Relaxed crystal structures

Pb2SbI (R-3m), relaxed in r2SCAN+rVV10:
{"group": "R-3m", "cell": {"a": 4.601, "c": 23.288}, "sites": [["Pb", "6c", 0, 0, 0.2628], ["Sb", "3a", 0, 0, 0], ["I", "3b", 0, 0, 0.5]]}

Pb2SbI (R-3m), relaxed in r2SCANh:
{"group": "R-3m", "cell": {"a": 4.624, "c": 23.559}, "sites": [["Pb", "6c", 0, 0, 0.2636], ["Sb", "3a", 0, 0, 0], ["I", "3b", 0, 0, 0.5]]}
